Relaxed structures from a DFT study of Zn on Hf's site near the interface of amorphous HfO2 on amorphous In3GaZn2O8

They can include metastable forms and reference structures, such as a clean host or a free molecule. Learned potentials proposed many of the starting structures, and made any amorphous part.

A periodic cell (Ga10Hf39In30O160Zn21, charge -1, net moment 1 μB), relaxed in r2SCAN:
260
Lattice="11 0 0 0 11 0 0 0 26.6804" pbc="T T T"
O 7.9 0.875 0.012
In 1.68 9.229 0.247
O 4.278 5.731 0.331
O 5.022 0.009 0.532
O 3.426 8.249 0.737
Ga 0.863 4.055 0.759
In 9.6 1.818 0.936
O 10.499 5.358 0.892
Zn 5.022 1.871 1.072
O 0.352 7.778 1.131
O 6.982 5.287 1.411
Zn 6.894 7.37 1.389
O 7.388 9.59 1.473
O 8.838 7.311 1.657
In 9.594 9.363 1.789
O 0.577 2.603 1.949
In 4.857 9.478 1.942
O 0.691 10.2 1.909
In 1.866 0.935 2.002
O 1.922 5.037 2.007
In 3.63 6.498 2.12
Zn 7.193 0.407 2.162
In 8.858 5.227 2.329
O 3.548 2.148 2.426
Zn 5.882 4.101 2.389
Ga 0.697 6.441 2.392
O 9.211 0.382 2.471
O 6.388 2.257 2.504
O 9.117 3.168 2.764
O 5.366 7.584 2.763
O 3.125 10.393 2.946
Zn 3.012 3.783 3.31
O 2.076 7.315 3.307
O 4.587 4.997 3.463
O 5.793 10.696 3.517
O 10.497 5.866 3.664
In 1.528 9.233 3.699
Zn 4.255 0.842 3.815
Zn 7.703 2.397 3.949
O 10.255 9.074 3.894
In 10.978 3.387 3.979
O 7.879 5.602 4.242
O 0.683 1.261 4.261
In 9.935 0.117 4.496
In 9.224 7.355 4.641
In 5.767 6.553 4.651
O 1.848 3.908 4.819
O 7.272 8.074 4.899
O 8.002 0.68 4.952
In 6.637 9.937 5.298
O 3.501 1.339 5.473
O 7.042 3.083 5.677
O 9.788 3.643 5.65
O 3.832 6.901 5.673
O 1.846 9.295 5.76
Ga 8.083 4.634 5.854
In 1.537 1.164 6.214
In 2.607 5.254 6.214
O 4.742 9.707 6.324
O 6.306 5.498 6.372
O 10.65 0.041 6.512
O 9.899 7.914 6.534
Ga 3.354 8.463 6.516
Ga 4.259 0.413 6.886
Zn 5.495 3.588 6.873
In 7.63 1.421 6.953
Zn 0.302 9.17 6.957
O 7.445 10.347 7.204
O 5.566 1.569 7.421
O 3.82 4.228 7.509
O 8.81 5.304 7.453
O 1.015 5.524 7.475
In 10.573 3.974 7.665
O 2.737 0.31 7.893
O 0.851 2.254 7.918
Ga 9.15 7.045 7.93
O 9.069 2.32 8.093
Zn 6.376 6.061 8.178
O 2.858 8.09 8.262
In 10.319 0.578 8.558
O 6.338 4.079 8.816
O 7.548 7.553 8.756
O 0.501 9.757 8.845
Zn 1.481 6.722 8.963
In 7.033 9.673 9.097
Zn 2.146 1.939 9.337
O 10.423 7.016 9.276
Zn 5.421 1.304 9.422
In 2.647 9.798 9.509
In 4.319 4.468 9.558
O 4.98 10.373 9.609
O 7.288 1.19 9.732
O 9.061 10.028 9.729
In 8.016 3.342 9.769
O 10.045 4.235 9.802
O 5.284 6.438 9.83
O 3.995 2.446 9.885
O 2.656 5.647 10.237
Ga 10.52 8.794 10.241
O 10.432 1.207 10.515
O 2.319 0.456 10.73
O 1.356 8.027 10.693
Ga 9.808 5.903 10.776
In 7.017 7.065 11.02
In 3.76 7.204 11.104
O 1.666 2.97 11.184
O 8.014 5.255 11.185
O 6.681 9.11 11.187
In 8.544 0.546 11.269
O 9.181 7.658 11.321
In 10.615 3.036 11.597
O 3.559 9.165 11.607
Ga 5.17 10.133 11.584
Zn 0.768 0.387 11.832
O 8.499 2.684 11.79
In 3.567 1.93 11.922
O 4.081 4.082 12.103
In 2.045 4.79 12.119
O 10.81 9.693 12.058
O 5.454 0.917 12.232
O 10.881 5.245 12.178
O 5.39 6.784 12.542
In 1.356 8.364 12.774
Zn 8.074 4.213 12.928
O 10.847 1.518 13.143
In 9.142 8.778 13.098
O 8.142 10.71 13.106
O 2.582 6.601 13.179
Ga 5.005 5.12 13.273
O 2.652 1.01 13.574
O 5.255 9.88 13.664
O 6.439 4.173 13.857
O 10.723 7.514 13.871
O 1.235 3.928 13.969
O 7.739 7.623 14.016
Zn 5.902 8.064 13.997
Hf 6.358 0.504 14.221
Zn 3.423 10.371 14.33
O 9.261 4.535 14.43
Hf 10.991 5.602 14.382
Zn 9.77 0.699 14.639
O 2.26 8.797 14.644
Hf 1.21 2.017 14.695
O 4.312 5.335 14.999
O 5.241 2.019 15.12
Hf 3.137 7.023 15.335
O 0.478 10.935 15.333
O 8.045 0.674 15.393
Zn 8.276 6.749 15.608
O 10.458 2.379 15.675
O 4.889 8.029 15.659
Hf 5.821 3.996 15.836
O 1.48 5.957 15.822
O 5.842 10.823 16.145
O 2.464 2.407 16.242
O 9.98 5.953 16.283
O 3.127 10.766 16.262
Hf 9.371 3.839 16.44
O 6.869 5.602 16.445
O 7.505 2.976 16.505
Hf 1.373 9.768 16.658
Hf 4.327 1.273 16.855
O 7.613 8.117 16.938
Hf 5.777 9.046 17.171
O 2.524 7.887 17.256
O 10.804 8.355 17.313
Hf 7.793 1.025 17.354
O 4.62 3.474 17.363
O 0.164 4.097 17.59
O 9.475 10.813 17.641
Hf 0.679 6.484 17.68
Hf 2.05 3.36 17.945
O 5.95 1.338 18.309
O 9.233 2.209 18.289
O 8.65 4.769 18.254
Hf 9.042 8.89 18.277
Hf 6.953 6.228 18.379
O 5.289 7.469 18.425
O 1.303 10.699 18.445
O 4.463 9.966 18.526
O 7.212 10.107 18.501
O 3.387 1.893 18.682
O 2.21 5.242 18.693
O 0.94 2.14 19.141
Hf 10.504 0.618 19.242
O 6.049 4.838 19.308
O 10.697 5.85 19.383
O 8.334 7.317 19.359
Hf 3.54 8.195 19.365
Hf 5.274 3.024 19.481
Hf 10.087 3.748 19.566
O 1.439 7.746 19.636
O 10.016 9.577 19.936
Hf 2.52 0.668 20.082
Hf 5.906 10.69 20.058
O 6.851 2.541 20.552
O 4.555 1.054 20.732
O 9.863 1.965 20.741
Hf 1.455 5.816 20.652
O 3.562 6.636 20.661
O 2.692 9.685 20.714
O 8.836 4.587 20.869
O 5.064 9.041 20.902
O 0.655 0.189 21.002
O 0.591 3.967 21.022
Zn 9.264 6.511 20.963
O 4.243 3.707 21.109
Hf 0.645 9.038 21.172
O 7.336 10.613 21.388
O 2.34 1.886 21.732
O 0.107 7.015 21.81
Hf 0.371 2.103 22.104
Hf 7.568 3.608 22.065
Hf 4.326 5.492 22.205
O 8.082 7.525 22.157
O 6.315 5.239 22.303
O 2.208 5.639 22.536
Hf 3.878 9.117 22.594
Hf 4.196 2.146 22.655
Hf 8.197 9.435 22.655
O 1.935 8.575 22.817
O 10.216 9.413 22.78
O 4.206 0.013 23.108
O 6.209 2.4 23.311
O 8.93 2.519 23.346
O 4.77 7.359 23.284
O 8.523 5.086 23.414
O 3.991 4.036 23.605
O 0.628 0.641 23.741
O 0.499 3.21 23.826
Hf 7.184 6.562 23.761
Hf 1.258 6.873 23.785
O 7.213 8.646 24.26
O 8.587 10.868 24.283
O 3.249 1.816 24.567
Hf 9.763 4.066 24.578
Hf 7.522 1.677 24.707
Hf 10.484 10.235 24.684
O 10.803 5.9 24.841
O 6.12 0.17 24.942
O 3.7 9.186 24.859
O 5.675 5.728 24.994
O 2.724 6.32 25.035
O 0.545 8.48 25.229
Hf 4.127 0.091 25.263
Hf 1.219 1.844 25.298
Hf 3.898 4.287 25.589
O 8.246 6.396 25.625
Hf 4.418 7.351 25.584
O 8.144 3.381 25.685
Hf 7.271 9.834 26.054
O 10.835 0.532 26.208
O 10.677 3.061 26.231
Zn 6.862 4.726 26.242
O 9.278 9.128 26.237
O 2.211 3.474 26.314
Hf 9.966 7.076 26.344
O 5.323 3.139 26.361
O 2.371 0.297 26.511
O 5.967 8.283 26.563

A periodic cell (Ga10Hf39In30O160Zn21, net moment 2 μB), relaxed in r2SCAN:
260
Lattice="11 0 0 0 11 0 0 0 26.6804" pbc="T T T"
O 4.315 5.725 0.309
In 1.704 9.218 0.253
O 5.038 0 0.524
O 3.456 8.241 0.72
Ga 0.848 4.04 0.76
O 10.499 5.339 0.887
In 9.616 1.788 0.959
Zn 5.032 1.865 1.076
O 0.39 7.743 1.113
O 6.993 5.273 1.404
Zn 6.892 7.362 1.418
O 7.415 9.595 1.469
O 8.844 7.289 1.564
In 9.603 9.343 1.785
O 0.58 2.581 1.94
In 4.852 9.476 1.945
O 0.695 10.174 1.905
In 1.871 0.918 2.011
O 1.933 5.023 1.993
In 3.647 6.484 2.098
Zn 7.201 0.39 2.202
In 8.869 5.223 2.327
O 3.555 2.135 2.427
Zn 5.906 4.094 2.419
Ga 0.722 6.427 2.402
O 9.219 0.362 2.48
O 6.409 2.248 2.495
O 9.129 3.161 2.767
O 5.373 7.581 2.76
O 3.124 10.381 2.947
Zn 3.02 3.775 3.308
O 2.103 7.307 3.298
O 4.593 4.995 3.458
O 5.791 10.684 3.521
O 10.495 5.882 3.656
In 1.531 9.217 3.708
Zn 4.254 0.831 3.824
O 10.254 9.051 3.886
Zn 7.717 2.396 3.955
In 10.981 3.362 3.987
O 7.88 5.6 4.233
O 0.684 1.244 4.26
In 9.936 0.094 4.508
In 5.761 6.555 4.658
In 9.23 7.343 4.673
O 1.847 3.911 4.807
O 7.275 8.072 4.889
O 8.002 0.672 4.951
In 6.637 9.93 5.312
O 3.498 1.334 5.476
O 9.785 3.641 5.649
O 7.039 3.082 5.673
O 3.831 6.899 5.68
O 1.845 9.285 5.765
Ga 8.079 4.633 5.853
In 1.536 1.157 6.222
In 2.601 5.251 6.215
O 4.741 9.705 6.331
O 6.309 5.497 6.371
O 10.651 0.035 6.519
Ga 3.355 8.459 6.528
O 9.898 7.926 6.552
Ga 4.259 0.412 6.892
Zn 5.493 3.588 6.875
In 7.628 1.423 6.954
Zn 0.311 9.169 6.977
O 7.446 10.35 7.211
O 5.564 1.571 7.423
O 8.814 5.312 7.444
O 3.816 4.228 7.508
O 1.01 5.524 7.476
In 10.567 3.974 7.669
O 2.735 0.309 7.897
O 0.847 2.254 7.92
Ga 9.148 7.048 7.943
O 9.064 2.323 8.096
Zn 6.375 6.064 8.178
O 2.851 8.094 8.273
In 10.311 0.581 8.563
O 6.334 4.086 8.816
O 7.544 7.555 8.763
O 0.498 9.764 8.859
Zn 1.474 6.722 8.967
In 7.03 9.677 9.104
Zn 2.142 1.948 9.341
O 10.422 7.019 9.287
Zn 5.415 1.313 9.424
In 2.642 9.807 9.517
In 4.313 4.477 9.555
O 4.978 10.38 9.616
O 7.281 1.199 9.742
O 9.056 10.033 9.738
In 8.006 3.346 9.777
O 10.033 4.242 9.806
O 5.276 6.446 9.829
O 3.99 2.456 9.89
O 2.651 5.654 10.245
Ga 10.514 8.798 10.25
O 10.425 1.212 10.519
O 2.315 0.467 10.736
O 1.353 8.031 10.707
Ga 9.798 5.908 10.787
In 7.007 7.069 11.022
In 3.752 7.219 11.097
O 1.659 2.981 11.19
O 8.003 5.261 11.196
O 6.678 9.117 11.199
In 8.537 0.552 11.275
O 9.174 7.663 11.327
In 10.608 3.044 11.591
O 3.555 9.176 11.619
Ga 5.166 10.143 11.585
Zn 0.759 0.39 11.829
O 8.493 2.691 11.803
In 3.558 1.941 11.926
O 4.069 4.088 12.122
In 2.037 4.802 12.126
O 10.8 9.699 12.07
O 5.448 0.928 12.242
O 10.869 5.25 12.193
O 5.375 6.791 12.544
In 1.341 8.365 12.784
Zn 8.066 4.22 12.938
O 10.843 1.528 13.143
In 9.129 8.782 13.103
O 8.138 10.723 13.12
O 2.569 6.609 13.204
Ga 4.997 5.13 13.283
O 2.645 1.024 13.582
O 5.249 9.892 13.673
O 6.432 4.188 13.879
O 10.708 7.518 13.889
O 1.23 3.944 13.979
O 7.726 7.631 14.025
Zn 5.89 8.074 13.991
Hf 6.351 0.517 14.215
Zn 3.411 10.376 14.318
Hf 10.978 5.606 14.394
O 9.231 4.572 14.457
Zn 9.752 0.726 14.625
Hf 1.198 2.032 14.688
O 2.235 8.813 14.66
O 4.314 5.349 15.018
O 5.239 2.035 15.141
Hf 3.125 7.032 15.337
O 0.463 10.971 15.349
O 8.035 0.711 15.395
Zn 8.276 6.751 15.606
O 10.436 2.427 15.663
O 4.876 8.038 15.658
Hf 5.808 4.004 15.846
O 1.475 5.96 15.84
O 5.845 10.835 16.149
O 2.461 2.401 16.236
O 9.973 5.96 16.318
O 3.127 10.763 16.261
O 7.489 2.992 16.547
Hf 9.353 3.857 16.467
O 6.904 5.583 16.48
Hf 1.363 9.79 16.648
Hf 4.317 1.267 16.854
O 7.601 8.127 16.934
Hf 5.768 9.057 17.161
O 2.515 7.894 17.269
O 10.803 8.374 17.311
Hf 7.781 1.036 17.353
O 4.583 3.503 17.381
O 0.167 4.098 17.601
O 9.468 10.823 17.635
Hf 0.677 6.509 17.68
Hf 2.079 3.373 17.927
O 5.932 1.349 18.308
O 9.254 2.211 18.277
Hf 9.032 8.904 18.26
O 8.643 4.75 18.378
Hf 6.934 6.244 18.394
O 5.282 7.481 18.424
O 1.292 10.739 18.442
O 4.456 9.977 18.522
O 7.207 10.121 18.505
O 3.372 1.899 18.685
O 2.196 5.245 18.711
Hf 10.5 0.617 19.235
O 0.927 2.192 19.156
O 6.014 4.867 19.336
O 8.336 7.329 19.346
O 10.684 5.849 19.388
Hf 3.535 8.207 19.357
Hf 5.26 3.041 19.465
Hf 10.181 3.72 19.529
O 1.427 7.75 19.643
O 10.014 9.584 19.927
Hf 2.509 0.687 20.093
Hf 5.898 10.697 20.054
O 6.892 2.559 20.492
O 4.553 1.074 20.732
O 9.847 1.99 20.738
Hf 1.467 5.833 20.658
O 3.563 6.644 20.655
O 2.683 9.702 20.707
O 8.78 4.645 20.829
Zn 9.306 6.584 20.93
O 5.057 9.049 20.892
O 0.639 0.204 21.003
O 4.25 3.704 21.11
O 0.536 3.999 21.073
Hf 0.643 9.053 21.176
O 7.316 10.63 21.407
O 2.314 1.911 21.738
O 0.121 7.021 21.815
Hf 0.334 2.101 22.132
Hf 7.539 3.508 22.075
O 8.063 7.538 22.108
Hf 4.347 5.497 22.198
O 6.345 5.168 22.353
O 2.236 5.627 22.527
Hf 3.882 9.121 22.588
Hf 4.166 2.147 22.656
Hf 8.185 9.434 22.655
O 1.941 8.583 22.814
O 10.207 9.406 22.77
O 4.191 0.022 23.103
O 8.712 5.09 23.154
O 4.77 7.351 23.249
O 6.213 2.361 23.27
O 8.937 2.493 23.336
O 4.016 4.041 23.605
O 0.615 0.634 23.738
Hf 7.263 6.516 23.717
O 0.473 3.209 23.847
Hf 1.304 6.865 23.789
O 7.24 8.585 24.264
O 8.589 10.837 24.287
O 3.233 1.819 24.567
Hf 9.748 4.115 24.591
Hf 7.536 1.647 24.701
Hf 10.491 10.208 24.683
O 3.738 9.18 24.843
O 6.127 0.147 24.927
O 10.905 5.867 24.865
O 5.74 5.763 24.978
O 2.775 6.303 25.024
O 0.565 8.461 25.228
Hf 4.129 0.092 25.26
Hf 1.197 1.834 25.301
O 8.401 6.203 25.454
O 8.08 3.414 25.58
Hf 3.858 4.292 25.583
Hf 4.476 7.348 25.56
Hf 7.283 9.823 26.055
O 10.837 0.501 26.207
O 10.633 3.043 26.23
O 9.283 9.086 26.213
O 2.182 3.471 26.3
Zn 6.785 4.673 26.261
Hf 10.018 7.059 26.336
O 5.289 3.136 26.353
O 2.377 0.283 26.508
O 6.007 8.266 26.569
O 7.92 0.887 26.67

A periodic cell (Ga10Hf39In30O160Zn21, charge +1, net moment 1 μB), relaxed in r2SCAN:
260
Lattice="11 0 0 0 11 0 0 0 26.6804" pbc="T T T"
O 7.893 0.86 0.042
In 1.695 9.22 0.247
O 4.319 5.724 0.311
O 5.035 0.013 0.538
O 3.443 8.24 0.718
Ga 0.852 4.047 0.761
O 10.495 5.349 0.893
In 9.623 1.792 0.963
Zn 4.993 1.885 1.068
O 0.36 7.762 1.128
O 6.995 5.299 1.405
Zn 6.897 7.376 1.435
O 7.415 9.567 1.474
O 8.832 7.299 1.599
In 9.632 9.341 1.78
O 0.578 2.591 1.949
In 4.815 9.477 1.939
O 0.701 10.184 1.911
In 1.868 0.926 2.02
O 1.928 5.034 1.995
Zn 7.17 0.412 2.085
In 3.641 6.487 2.093
In 8.869 5.216 2.337
O 3.549 2.145 2.432
Zn 5.9 4.104 2.393
Ga 0.714 6.435 2.407
O 9.186 0.349 2.47
O 6.401 2.255 2.488
O 9.119 3.155 2.775
O 5.369 7.591 2.757
O 3.125 10.392 2.963
Zn 3.019 3.785 3.311
O 2.099 7.316 3.294
O 4.598 4.998 3.454
O 5.811 10.702 3.47
O 10.485 5.888 3.659
In 1.527 9.223 3.715
Zn 4.265 0.839 3.823
O 10.249 9.058 3.887
Zn 7.694 2.374 3.954
In 10.987 3.355 3.987
O 7.871 5.597 4.246
O 0.679 1.236 4.256
In 9.923 0.097 4.507
In 5.755 6.552 4.653
In 9.223 7.352 4.671
O 1.847 3.928 4.805
O 7.261 8.065 4.904
O 7.993 0.68 4.964
In 6.633 9.938 5.284
O 3.502 1.351 5.468
O 7.049 3.08 5.692
O 9.798 3.638 5.651
O 3.836 6.911 5.673
Ga 8.111 4.619 5.846
O 1.842 9.303 5.766
In 1.537 1.132 6.22
In 2.612 5.263 6.208
O 4.734 9.727 6.288
O 6.286 5.471 6.38
O 10.64 0.034 6.516
O 9.905 7.922 6.546
Ga 3.357 8.476 6.521
Ga 4.262 0.426 6.885
Zn 5.517 3.597 6.873
In 7.634 1.409 6.983
Zn 0.309 9.17 6.981
O 7.41 10.346 7.202
O 5.558 1.604 7.417
O 8.815 5.316 7.433
O 3.849 4.246 7.501
O 1.036 5.512 7.49
In 10.578 3.969 7.679
O 2.742 0.304 7.889
O 0.857 2.249 7.912
Ga 9.153 7.05 7.94
O 9.076 2.33 8.094
Zn 6.383 6.061 8.192
O 2.855 8.099 8.261
In 10.324 0.584 8.566
O 6.34 4.087 8.811
O 7.546 7.55 8.752
O 0.503 9.766 8.858
Zn 1.483 6.73 8.978
In 7.029 9.664 9.101
Zn 2.139 1.948 9.345
O 10.428 7.018 9.28
Zn 5.418 1.313 9.433
In 2.649 9.805 9.518
In 4.326 4.477 9.58
O 4.984 10.384 9.603
O 7.288 1.205 9.715
O 9.055 10.034 9.725
In 8.014 3.353 9.778
O 10.04 4.245 9.802
O 5.285 6.442 9.838
O 3.991 2.457 9.881
O 2.657 5.655 10.242
Ga 10.516 8.801 10.249
O 10.426 1.213 10.521
O 2.316 0.468 10.731
O 1.353 8.029 10.702
Ga 9.804 5.91 10.786
In 7.012 7.067 11.04
In 3.759 7.213 11.115
O 1.661 2.981 11.187
O 8.01 5.258 11.192
O 6.677 9.114 11.19
In 8.534 0.553 11.265
O 9.177 7.665 11.322
In 10.61 3.043 11.596
O 3.557 9.178 11.602
Ga 5.168 10.142 11.584
Zn 0.763 0.39 11.833
O 8.493 2.689 11.796
In 3.56 1.94 11.924
O 4.078 4.093 12.107
In 2.039 4.801 12.125
O 10.804 9.698 12.066
O 5.452 0.929 12.227
O 10.871 5.248 12.19
O 5.383 6.79 12.551
In 1.339 8.361 12.784
Zn 8.068 4.216 12.938
O 10.844 1.528 13.144
In 9.133 8.785 13.102
O 8.134 10.722 13.107
O 2.582 6.612 13.192
Ga 4.999 5.127 13.284
O 2.646 1.023 13.577
O 5.248 9.894 13.667
O 6.433 4.183 13.877
O 10.709 7.514 13.885
O 1.232 3.944 13.976
O 7.73 7.629 14.018
Zn 5.895 8.078 13.997
Hf 6.354 0.517 14.212
Zn 3.411 10.376 14.32
Hf 10.976 5.602 14.395
O 9.23 4.568 14.457
Zn 9.755 0.729 14.627
Hf 1.202 2.031 14.689
O 2.237 8.809 14.659
O 4.315 5.347 15.017
O 5.239 2.033 15.136
Hf 3.128 7.031 15.338
O 0.467 10.974 15.348
O 8.038 0.7 15.392
Zn 8.275 6.75 15.602
O 10.438 2.429 15.663
O 4.878 8.039 15.658
Hf 5.811 4 15.844
O 1.475 5.961 15.837
O 5.847 10.835 16.148
O 2.464 2.401 16.236
O 9.973 5.956 16.32
O 3.129 10.76 16.262
O 7.49 2.983 16.545
Hf 9.351 3.855 16.468
O 6.912 5.576 16.481
Hf 1.363 9.789 16.647
Hf 4.32 1.266 16.852
O 7.601 8.123 16.934
Hf 5.769 9.057 17.161
O 2.518 7.891 17.271
O 10.805 8.371 17.31
Hf 7.782 1.03 17.351
O 4.588 3.499 17.381
O 0.165 4.095 17.603
O 9.471 10.819 17.636
Hf 0.676 6.507 17.676
Hf 2.079 3.37 17.927
O 5.934 1.346 18.31
O 9.254 2.206 18.282
Hf 9.033 8.901 18.257
O 8.641 4.747 18.389
Hf 6.932 6.241 18.393
O 5.28 7.479 18.423
O 1.294 10.736 18.446
O 4.456 9.976 18.526
O 7.208 10.118 18.504
O 3.373 1.897 18.685
O 2.195 5.242 18.713
Hf 10.499 0.613 19.237
O 0.926 2.189 19.16
O 6.013 4.866 19.34
O 8.333 7.328 19.346
O 10.684 5.845 19.391
Hf 3.533 8.204 19.35
Hf 5.26 3.039 19.461
Hf 10.185 3.713 19.528
O 1.424 7.747 19.644
O 10.014 9.579 19.93
Hf 2.511 0.68 20.088
Hf 5.9 10.695 20.052
O 6.887 2.556 20.501
O 4.554 1.07 20.735
O 9.847 1.987 20.746
Hf 1.467 5.83 20.655
O 3.561 6.644 20.655
O 2.685 9.696 20.709
O 8.784 4.641 20.827
Zn 9.309 6.586 20.919
O 5.062 9.049 20.897
O 0.643 0.2 21.005
O 4.247 3.699 21.109
O 0.535 3.995 21.078
Hf 0.644 9.051 21.173
O 7.322 10.631 21.405
O 2.318 1.906 21.738
O 0.12 7.02 21.82
Hf 0.343 2.096 22.127
Hf 7.54 3.504 22.078
O 8.071 7.533 22.113
Hf 4.345 5.493 22.188
O 6.344 5.165 22.349
O 2.236 5.623 22.529
Hf 3.882 9.12 22.583
Hf 8.184 9.433 22.649
Hf 4.164 2.145 22.652
O 1.94 8.582 22.819
O 10.202 9.413 22.775
O 4.191 0.021 23.11
O 8.696 5.076 23.179
O 6.215 2.363 23.288
O 4.766 7.347 23.254
O 8.923 2.483 23.357
O 4.016 4.039 23.603
O 0.619 0.63 23.746
Hf 7.26 6.506 23.709
Hf 1.3 6.863 23.779
O 0.469 3.201 23.85
O 7.227 8.583 24.26
O 8.577 10.833 24.308
O 3.234 1.821 24.572
Hf 9.75 4.1 24.592
Hf 7.52 1.654 24.712
Hf 10.49 10.21 24.681
O 3.738 9.178 24.85
O 6.123 0.142 24.937
O 10.896 5.866 24.861
O 5.738 5.759 24.977
O 2.773 6.301 25.029
O 0.557 8.457 25.232
Hf 4.124 0.091 25.259
Hf 1.2 1.834 25.305
O 8.382 6.217 25.477
Hf 4.47 7.342 25.55
O 8.097 3.393 25.625
Hf 3.863 4.29 25.578
Hf 7.284 9.8 26.02
O 10.826 0.506 26.214
O 10.645 3.048 26.241
O 9.28 9.081 26.22
O 2.19 3.47 26.309
Zn 6.804 4.691 26.256
Hf 10.015 7.052 26.325
O 5.305 3.142 26.35
O 2.374 0.282 26.513
O 6.007 8.267 26.581
